Relaxed structures from a DFT study of these cases:
- a 2-atom Ta cluster on Al(111)
- a single Ta adatom on Al(111)
- a 3-atom Ta cluster on Al(111)
- a 4-atom Ta cluster on Al(111)
- a 5-atom Ta cluster on Al(111)
- a 6-atom Ta cluster on Al(111)

They can include metastable forms and reference structures, such as a clean host or a free molecule. Learned potentials proposed many of the starting structures, and made any amorphous part.

A slab (Al64Ta6), relaxed in r2SCAN+rVV10 with the first 32 atoms held:
70
Lattice="11.284 0 0 5.642 9.7722 0 0 0 25.4" pbc="T T F"
Al 1.41 0.814 2
Al 4.232 0.814 2
Al 7.052 0.814 2
Al 9.874 0.814 2
Al 2.821 3.257 2
Al 5.642 3.257 2
Al 8.463 3.257 2
Al 11.284 3.257 2
Al 4.232 5.7 2
Al 7.052 5.7 2
Al 9.874 5.7 2
Al 12.694 5.7 2
Al 5.642 8.143 2
Al 8.463 8.143 2
Al 11.284 8.143 2
Al 14.105 8.143 2
Al 2.821 1.629 4.303
Al 5.642 1.629 4.303
Al 8.463 1.629 4.303
Al 11.284 1.629 4.303
Al 4.232 4.072 4.303
Al 7.052 4.072 4.303
Al 9.874 4.072 4.303
Al 12.694 4.072 4.303
Al 5.642 6.515 4.303
Al 8.463 6.515 4.303
Al 11.284 6.515 4.303
Al 14.105 6.515 4.303
Al 7.052 8.958 4.303
Al 9.874 8.958 4.303
Al 12.694 8.958 4.303
Al 15.516 8.958 4.303
Al 7.11 7.288 6.542
Al 5.629 9.747 6.506
Al 11.21 9.694 6.543
Al 14.01 9.75 6.468
Al 2.834 0.052 6.576
Al 7.085 2.53 6.589
Al 12.709 2.506 6.567
Al 2.861 4.927 6.612
Al 5.65 4.917 6.64
Al 8.495 4.873 6.645
Al 11.301 4.891 6.643
Al 9.932 7.299 6.581
Al 15.513 7.332 6.64
Al 4.291 2.404 6.689
Al 9.876 2.481 6.659
Al 12.692 7.313 6.67
Al 9.655 0.515 8.627
Al 6.661 0.938 8.645
Al 1.115 0.927 8.75
Al 5.902 8.083 8.762
Al 8.668 8.163 8.756
Al 2.923 3.39 8.865
Al 5.654 3.385 9.011
Al 7.194 5.658 8.986
Al 12.708 5.717 8.965
Al 9.926 5.755 8.96
Al 11.366 3.443 9.094
Al 4.333 5.821 9.144
Al 14.006 8.012 9.061
Al 11.344 8.265 9.354
Al 8.427 2.987 9.455
Al 4.005 0.892 9.657
Ta 7.988 0.303 10.766
Ta 10.473 1.601 10.823
Ta 7.377 9.263 10.901
Ta 15.889 8.693 10.986
Ta 1.839 2.104 11.062
Ta 0.382 0.522 12.804

A slab (Al64Ta6), relaxed in r2SCAN+rVV10 with the first 32 atoms held:
70
Lattice="11.284 0 0 5.642 9.7722 0 0 0 25.4" pbc="T T F"
Al 1.41 0.814 2
Al 4.232 0.814 2
Al 7.052 0.814 2
Al 9.874 0.814 2
Al 2.821 3.257 2
Al 5.642 3.257 2
Al 8.463 3.257 2
Al 11.284 3.257 2
Al 4.232 5.7 2
Al 7.052 5.7 2
Al 9.874 5.7 2
Al 12.694 5.7 2
Al 5.642 8.143 2
Al 8.463 8.143 2
Al 11.284 8.143 2
Al 14.105 8.143 2
Al 2.821 1.629 4.303
Al 5.642 1.629 4.303
Al 8.463 1.629 4.303
Al 11.284 1.629 4.303
Al 4.232 4.072 4.303
Al 7.052 4.072 4.303
Al 9.874 4.072 4.303
Al 12.694 4.072 4.303
Al 5.642 6.515 4.303
Al 8.463 6.515 4.303
Al 11.284 6.515 4.303
Al 14.105 6.515 4.303
Al 7.052 8.958 4.303
Al 9.874 8.958 4.303
Al 12.694 8.958 4.303
Al 15.516 8.958 4.303
Al 7.15 2.406 6.435
Al 8.559 5.079 6.402
Al 11.109 0.041 6.511
Al 9.988 2.615 6.458
Al 4.292 7.023 6.513
Al 14.05 9.514 6.455
Al 5.673 0.002 6.643
Al 4.252 2.339 6.628
Al 8.406 9.713 6.55
Al 2.827 4.653 6.675
Al 11.424 4.888 6.681
Al 10.087 7.35 6.703
Al 7.042 7.339 6.816
Al 5.717 4.692 7.162
Al 1.434 2.258 7.335
Al 12.948 7.203 7.353
Al 8.809 1.397 8.434
Al 7.948 3.991 8.519
Ta 15.33 8.593 8.728
Ta 6.078 1.865 8.835
Ta 6.726 9.487 8.804
Al 3.814 5.872 9.006
Al 3.597 0.654 9.1
Al 10.609 3.353 9.086
Al 10.957 6.133 9.085
Al 3.686 3.314 9.196
Al 11.358 8.86 9.198
Al 8.815 7.701 9.308
Al 6.198 6.904 9.53
Al 6.012 4.328 10.244
Al 13.246 7.277 10.183
Al 1.524 2.062 10.251
Al 12.875 4.707 10.494
Ta 7.812 0.158 10.559
Ta 10.407 0.92 10.604
Al 8.858 5.347 10.718
Ta 8.346 2.723 10.761
Al 10.872 3.449 11.749

A slab (Al64Ta6), relaxed in RPBE with the first 32 atoms held:
70
Lattice="11.4993 0 0 5.7497 9.9587 0 0 0 25.8846" pbc="T T F"
Al 1.437 0.83 2.038
Al 4.313 0.83 2.038
Al 7.187 0.83 2.038
Al 10.062 0.83 2.038
Al 2.875 3.319 2.038
Al 5.75 3.319 2.038
Al 8.624 3.319 2.038
Al 11.499 3.319 2.038
Al 4.313 5.809 2.038
Al 7.187 5.809 2.038
Al 10.062 5.809 2.038
Al 12.936 5.809 2.038
Al 5.75 8.298 2.038
Al 8.625 8.298 2.038
Al 11.499 8.298 2.038
Al 14.374 8.298 2.038
Al 2.875 1.66 4.385
Al 5.75 1.66 4.385
Al 8.625 1.66 4.385
Al 11.499 1.66 4.385
Al 4.313 4.15 4.385
Al 7.187 4.15 4.385
Al 10.062 4.15 4.385
Al 12.936 4.15 4.385
Al 5.75 6.639 4.385
Al 8.625 6.639 4.385
Al 11.499 6.639 4.385
Al 14.374 6.639 4.385
Al 7.187 9.129 4.385
Al 10.062 9.129 4.385
Al 12.936 9.129 4.385
Al 15.812 9.129 4.385
Al 5.787 0.058 6.631
Al 8.564 4.913 6.623
Al 14.298 4.926 6.614
Al 4.42 7.485 6.646
Al 13.002 7.511 6.597
Al 8.646 0.061 6.717
Al 4.263 2.486 6.694
Al 7.209 2.452 6.706
Al 10.098 2.473 6.734
Al 11.425 4.914 6.694
Al 5.771 5 6.674
Al 10.047 7.473 6.66
Al 8.61 9.894 6.728
Al 12.913 2.505 6.821
Al 5.798 9.929 6.758
Al 7.291 7.363 7.118
Al 4.043 5.682 8.817
Al 12.71 6.028 8.81
Al 11.686 8.498 8.835
Al 5.783 3.245 8.905
Al 9.593 5.785 8.883
Al 14.712 8.438 8.904
Al 4.322 0.863 8.977
Al 1.5 0.848 9.11
Al 8.585 3.266 9.086
Al 10.175 1.013 9.156
Al 5.965 8.429 9.31
Al 2.819 3.209 9.414
Al 11.487 3.716 9.821
Al 6.828 5.818 9.831
Al 8.754 8.289 9.819
Al 7.243 0.879 9.974
Ta 11.051 6.808 10.913
Ta 4.749 4.41 11.105
Ta 13.69 5.283 11.149
Ta 4.351 6.967 11.137
Ta 13.265 8.181 11.132
Ta 10.857 9.462 11.196

A slab (Al64Ta6), relaxed in PBEsol with the first 32 atoms held:
70
Lattice="11.3542 0 0 5.6771 9.833 0 0 0 25.558" pbc="T T F"
Al 1.419 0.819 2.012
Al 4.258 0.819 2.012
Al 7.096 0.819 2.012
Al 9.935 0.819 2.012
Al 2.838 3.277 2.012
Al 5.677 3.277 2.012
Al 8.516 3.277 2.012
Al 11.354 3.277 2.012
Al 4.258 5.735 2.012
Al 7.096 5.735 2.012
Al 9.935 5.735 2.012
Al 12.773 5.735 2.012
Al 5.677 8.194 2.012
Al 8.516 8.194 2.012
Al 11.354 8.194 2.012
Al 14.193 8.194 2.012
Al 2.838 1.639 4.33
Al 5.677 1.639 4.33
Al 8.516 1.639 4.33
Al 11.354 1.639 4.33
Al 4.258 4.097 4.33
Al 7.096 4.097 4.33
Al 9.935 4.097 4.33
Al 12.773 4.097 4.33
Al 5.677 6.556 4.33
Al 8.516 6.556 4.33
Al 11.354 6.556 4.33
Al 14.193 6.556 4.33
Al 7.096 9.014 4.33
Al 9.935 9.014 4.33
Al 12.773 9.014 4.33
Al 15.613 9.014 4.33
Al 8.457 4.85 6.544
Al 14.119 4.862 6.531
Al 12.839 7.418 6.512
Al 5.71 0.06 6.554
Al 8.536 0.062 6.639
Al 7.117 2.422 6.633
Al 4.209 2.454 6.621
Al 5.7 4.93 6.595
Al 11.282 4.855 6.604
Al 4.364 7.39 6.558
Al 9.92 7.38 6.584
Al 9.968 2.443 6.668
Al 5.721 9.808 6.687
Al 8.498 9.773 6.66
Al 12.747 2.469 6.753
Al 7.191 7.272 7.018
Al 4.005 5.615 8.699
Al 12.563 5.943 8.689
Al 11.531 8.367 8.72
Al 5.713 3.199 8.814
Al 9.487 5.702 8.775
Al 14.506 8.309 8.78
Al 4.265 0.847 8.884
Al 1.472 0.843 9.032
Al 8.473 3.224 8.987
Al 10.028 0.976 9.064
Al 5.873 8.319 9.19
Al 2.798 3.183 9.264
Al 11.355 3.629 9.626
Al 6.743 5.741 9.713
Al 8.653 8.173 9.673
Al 7.145 0.842 9.802
Ta 10.939 6.694 10.773
Ta 4.67 4.368 10.964
Ta 13.499 5.21 11.001
Ta 4.268 6.886 10.986
Ta 13.11 8.079 10.997
Ta 10.733 9.312 11.047

A slab (Al64Ta6), relaxed in RPBE with the first 32 atoms held:
70
Lattice="11.4993 0 0 5.7497 9.9587 0 0 0 25.8846" pbc="T T F"
Al 1.437 0.83 2.038
Al 4.313 0.83 2.038
Al 7.187 0.83 2.038
Al 10.062 0.83 2.038
Al 2.875 3.319 2.038
Al 5.75 3.319 2.038
Al 8.624 3.319 2.038
Al 11.499 3.319 2.038
Al 4.313 5.809 2.038
Al 7.187 5.809 2.038
Al 10.062 5.809 2.038
Al 12.936 5.809 2.038
Al 5.75 8.298 2.038
Al 8.625 8.298 2.038
Al 11.499 8.298 2.038
Al 14.374 8.298 2.038
Al 2.875 1.66 4.385
Al 5.75 1.66 4.385
Al 8.625 1.66 4.385
Al 11.499 1.66 4.385
Al 4.313 4.15 4.385
Al 7.187 4.15 4.385
Al 10.062 4.15 4.385
Al 12.936 4.15 4.385
Al 5.75 6.639 4.385
Al 8.625 6.639 4.385
Al 11.499 6.639 4.385
Al 14.374 6.639 4.385
Al 7.187 9.129 4.385
Al 10.062 9.129 4.385
Al 12.936 9.129 4.385
Al 15.812 9.129 4.385
Al 7.261 7.424 6.633
Al 5.74 9.919 6.611
Al 11.408 9.875 6.631
Al 14.246 9.93 6.573
Al 2.874 0.089 6.651
Al 12.946 2.565 6.684
Al 2.924 5.012 6.742
Al 8.672 4.951 6.735
Al 10.125 7.434 6.662
Al 4.369 2.469 6.8
Al 10.056 2.508 6.827
Al 7.223 2.563 6.751
Al 5.76 5.014 6.756
Al 11.507 4.968 6.778
Al 12.922 7.434 6.77
Al 15.807 7.477 6.801
Al 9.825 0.372 8.758
Al 6.653 0.875 8.843
Al 1.101 0.993 8.887
Al 6.165 8.222 8.911
Al 9.018 8.522 8.88
Al 2.987 3.463 9.077
Al 7.398 5.722 9.1
Al 12.944 5.775 9.126
Al 10.159 6.05 9.121
Al 5.758 3.453 9.151
Al 11.456 3.563 9.329
Al 14.146 8.097 9.264
Al 4.466 5.977 9.368
Al 8.498 2.875 9.652
Al 4.132 1.021 10.15
Al 11.547 8.495 10.201
Ta 8.105 0.226 10.947
Ta 10.618 1.547 10.961
Ta 7.54 9.474 11.049
Ta 16.217 8.801 11.104
Ta 1.77 2.151 11.253
Ta 0.337 0.465 12.98

A slab (Al64Ta6), relaxed in PBEsol with the first 32 atoms held:
70
Lattice="11.3542 0 0 5.6771 9.833 0 0 0 25.558" pbc="T T F"
Al 1.419 0.819 2.012
Al 4.258 0.819 2.012
Al 7.096 0.819 2.012
Al 9.935 0.819 2.012
Al 2.838 3.277 2.012
Al 5.677 3.277 2.012
Al 8.516 3.277 2.012
Al 11.354 3.277 2.012
Al 4.258 5.735 2.012
Al 7.096 5.735 2.012
Al 9.935 5.735 2.012
Al 12.773 5.735 2.012
Al 5.677 8.194 2.012
Al 8.516 8.194 2.012
Al 11.354 8.194 2.012
Al 14.193 8.194 2.012
Al 2.838 1.639 4.33
Al 5.677 1.639 4.33
Al 8.516 1.639 4.33
Al 11.354 1.639 4.33
Al 4.258 4.097 4.33
Al 7.096 4.097 4.33
Al 9.935 4.097 4.33
Al 12.773 4.097 4.33
Al 5.677 6.556 4.33
Al 8.516 6.556 4.33
Al 11.354 6.556 4.33
Al 14.193 6.556 4.33
Al 7.096 9.014 4.33
Al 9.935 9.014 4.33
Al 12.773 9.014 4.33
Al 15.613 9.014 4.33
Al 5.667 9.803 6.521
Al 14.062 9.808 6.493
Al 2.841 0.079 6.58
Al 12.794 2.536 6.601
Al 7.173 7.329 6.554
Al 9.998 7.332 6.587
Al 11.262 9.743 6.565
Al 4.32 2.432 6.738
Al 7.133 2.539 6.658
Al 9.938 2.487 6.725
Al 8.557 4.892 6.679
Al 11.371 4.908 6.698
Al 2.889 4.954 6.668
Al 5.688 4.955 6.684
Al 12.756 7.339 6.693
Al 15.61 7.382 6.696
Al 9.705 0.425 8.637
Al 6.585 0.904 8.729
Al 1.103 0.973 8.77
Al 6.041 8.145 8.77
Al 8.866 8.351 8.776
Al 2.945 3.432 8.972
Al 7.286 5.698 9.027
Al 12.78 5.736 9.045
Al 10.024 5.918 9.018
Al 5.689 3.435 9.061
Al 14.005 8.037 9.093
Al 11.357 3.503 9.199
Al 4.395 5.915 9.264
Al 8.421 2.888 9.533
Al 4.05 0.976 9.941
Al 11.428 8.376 9.942
Ta 8.027 0.246 10.792
Ta 10.502 1.538 10.819
Ta 16.002 8.698 10.949
Ta 7.428 9.328 10.893
Ta 1.763 2.107 11.105
Ta 0.342 0.448 12.792
